Relaxed structures: P63/mmc ZrNi3(0001) on Fm-3m PbSe(111)

3 cells of ZrNi3(0001) on 4 of PbSe(111), with [01-10] along [10-1]; the film is strained by −4.4% and −4.4% in the plane and +3.9% along its normal. The learned potential PET-MAD placed the film on the substrate, for up to three pairs of terminations. DFT then relaxed up to 6 Å on each side of the interface, with the rest of the substrate held and the rest of the film rigid, and the same atoms of each slab alone.

The interface (54 Ni, 28 Pb, 28 Se and 18 Zr atoms), relaxed in r2SCAN+rVV10:
128
Lattice="-8.6904 0 0 4.3452 -7.5261 0 0 0 50.4" pbc="T T F"
Pb -0.105 -5.079 6.7
Pb -2.277 -1.316 6.7
Se 2.083 -6.323 8.075
Se -0.09 -2.56 8.075
Se -2.109 -6.227 8.194
Se -4.281 -2.464 8.194
Pb -2.231 -3.79 9.874
Pb -4.404 -0.027 9.874
Pb 2.162 -3.775 10.012
Pb -0.011 -0.012 10.012
Se -4.397 -5.048 11.7
Se -6.569 -1.284 11.7
Se 0.054 -4.984 11.768
Se -2.119 -1.221 11.768
Pb -2.173 -6.272 13.51
Pb 2.173 -6.272 13.51
Pb -4.345 -2.509 13.51
Pb 0 -2.509 13.51
Se -2.173 -3.763 15.284
Se 2.173 -3.763 15.284
Se -4.345 0 15.284
Se 0 0 15.284
Pb -4.345 -5.017 17.058
Pb 0 -5.017 17.058
Pb -6.518 -1.254 17.058
Pb -2.173 -1.254 17.058
Se -2.173 -6.272 18.832
Se 2.173 -6.272 18.832
Se -4.345 -2.509 18.832
Se 0 -2.509 18.832
Pb -2.173 -3.763 20.606
Pb 2.173 -3.763 20.606
Pb -4.345 0 20.606
Pb 0 0 20.606
Se -4.345 -5.017 22.38
Se 0 -5.017 22.38
Se -6.518 -1.254 22.38
Se -2.173 -1.254 22.38
Pb -2.173 -6.272 24.153
Pb 2.173 -6.272 24.153
Pb -4.345 -2.509 24.153
Pb 0 -2.509 24.153
Se -6.499 -3.758 25.789
Se -0.05 -0.028 25.862
Se 0.004 -7.524 26.105
Se -2.116 -3.644 26.122
Pb -4.329 -5.069 27.564
Pb -6.662 -1.345 27.585
Pb -0.009 -5.078 27.845
Pb -2.24 -1.276 28.104
Se -2.202 -6.275 29.407
Se -6.155 -3.737 29.402
Pb -4.816 -1.161 30.276
Pb -2.689 -3.588 30.401
Se 0.067 -1.252 30.635
Se 1.233 -6.199 30.896
Zr -6.163 -3.715 32.133
Zr -1.84 -6.222 32.275
Zr -1.82 -1.178 32.549
Ni -3.954 -7.444 32.587
Ni -3.979 -4.931 32.636
Ni 0.382 -2.5 32.598
Ni -4.002 -2.445 32.626
Ni -6.11 -1.225 32.645
Ni 0.331 -7.493 32.651
Ni 2.626 -6.181 32.709
Ni 0.331 -4.955 32.652
Ni -1.739 -3.717 32.74
Ni -1.07 -7.512 34.711
Ni -3.311 -6.223 34.667
Ni -5.405 -4.995 34.716
Ni -1.061 -4.922 34.738
Ni 1.036 -3.702 34.664
Ni -5.416 -2.425 34.698
Ni 3.3 -7.416 34.751
Ni -1.052 -2.502 34.765
Zr -7.6 -1.2 34.821
Ni -3.339 -1.201 34.755
Zr 1.086 -6.211 34.858
Zr -3.265 -3.714 34.85
Zr -1.821 -6.221 36.937
Zr -6.166 -3.71 36.931
Ni -4.025 -7.408 36.964
Ni 2.61 -6.214 36.972
Ni -4.029 -5.034 36.959
Ni 0.315 -4.888 36.962
Ni -1.737 -3.709 36.973
Ni 0.322 -2.515 36.962
Ni -4.034 -2.389 36.969
Ni -6.082 -1.203 36.957
Zr -1.821 -1.199 36.959
Ni -4.031 -0.007 36.968
Ni 3.287 -7.41 39.149
Ni -1.058 -4.901 39.149
Ni -5.403 -2.393 39.149
Ni -3.34 -6.219 39.15
Zr 1.078 -6.22 39.167
Ni -5.404 -5.026 39.151
Zr -3.267 -3.711 39.167
Ni 1.005 -3.71 39.15
Ni -1.059 -2.517 39.151
Zr -7.613 -1.202 39.167
Ni -3.34 -1.201 39.15
Ni -5.404 -0.009 39.151
Zr -1.818 -6.218 41.332
Zr -6.164 -3.709 41.332
Zr -1.818 -1.2 41.332
Ni 0.33 -7.513 41.376
Ni -4.015 -7.431 41.373
Ni 2.573 -6.217 41.373
Ni -4.015 -5.004 41.376
Ni 0.33 -4.923 41.373
Ni -1.772 -3.709 41.373
Ni 0.33 -2.495 41.376
Ni -4.015 -2.414 41.373
Ni -6.118 -1.2 41.373
Ni -1.086 -7.484 43.471
Ni 3.259 -7.459 43.469
Ni -3.285 -6.219 43.468
Ni -5.431 -4.976 43.471
Ni -1.086 -4.95 43.469
Ni 1.06 -3.71 43.468
Ni -1.086 -2.467 43.471
Ni -5.431 -2.441 43.469
Ni -3.285 -1.202 43.468
Zr 1.081 -6.218 43.678
Zr -3.264 -3.709 43.678
Zr -7.61 -1.2 43.678

The strained slab of P63/mmc ZrNi3(0001) alone (54 Ni and 18 Zr atoms), relaxed in r2SCAN+rVV10:
72
Lattice="-8.6904 0 0 4.3452 -7.5261 0 0 0 25.6" pbc="T T F"
Zr -1.829 -6.216 7.221
Zr -6.174 -3.707 7.221
Zr -1.829 -1.198 7.221
Ni -3.995 -7.478 7.396
Ni 0.35 -7.46 7.399
Ni 2.507 -6.215 7.396
Ni -3.995 -4.951 7.399
Ni 0.35 -4.969 7.396
Ni -1.838 -3.706 7.396
Ni -3.995 -2.46 7.396
Ni 0.35 -2.442 7.399
Ni -6.183 -1.197 7.396
Ni -1.076 -7.517 9.485
Ni 3.271 -7.419 9.48
Ni -3.332 -6.215 9.485
Ni -5.421 -5.008 9.485
Ni -1.075 -4.91 9.48
Ni 1.014 -3.706 9.485
Ni -1.076 -2.5 9.485
Ni -5.42 -2.401 9.48
Ni -3.332 -1.198 9.485
Zr 1.07 -6.213 9.562
Zr -3.275 -3.704 9.562
Zr -7.62 -1.196 9.562
Ni -4.037 -7.399 11.718
Zr -1.827 -6.213 11.679
Ni 2.596 -6.212 11.718
Ni -4.036 -5.021 11.719
Ni 0.308 -4.891 11.718
Zr -6.172 -3.704 11.679
Ni -1.749 -3.703 11.718
Ni 0.31 -2.513 11.719
Ni -4.037 -2.382 11.718
Ni -6.094 -1.194 11.718
Zr -1.827 -1.195 11.679
Ni -4.036 -0.004 11.719
Ni 3.28 -7.404 13.894
Ni -3.348 -6.213 13.895
Zr 1.071 -6.214 13.911
Ni -5.412 -5.02 13.895
Ni -1.065 -4.895 13.894
Zr -3.275 -3.705 13.911
Ni 0.998 -3.704 13.895
Ni -1.066 -2.511 13.895
Ni -5.41 -2.387 13.894
Zr -7.62 -1.196 13.911
Ni -3.348 -1.195 13.895
Ni -5.412 -0.003 13.895
Ni 0.323 -7.507 16.12
Ni -4.022 -7.425 16.117
Zr -1.826 -6.212 16.076
Ni 2.566 -6.211 16.118
Ni -4.022 -4.998 16.12
Ni 0.323 -4.917 16.117
Zr -6.171 -3.703 16.076
Ni -1.78 -3.703 16.118
Ni 0.323 -2.489 16.12
Ni -4.022 -2.408 16.117
Ni -6.125 -1.194 16.118
Zr -1.826 -1.194 16.076
Ni -1.093 -7.478 18.215
Ni 3.252 -7.453 18.214
Ni -3.292 -6.213 18.213
Ni -5.438 -4.97 18.215
Ni -1.093 -4.944 18.214
Ni 1.053 -3.704 18.213
Ni -1.093 -2.461 18.215
Ni -5.439 -2.435 18.214
Ni -3.292 -1.196 18.213
Zr 1.073 -6.212 18.422
Zr -3.272 -3.703 18.422
Zr -7.617 -1.194 18.422
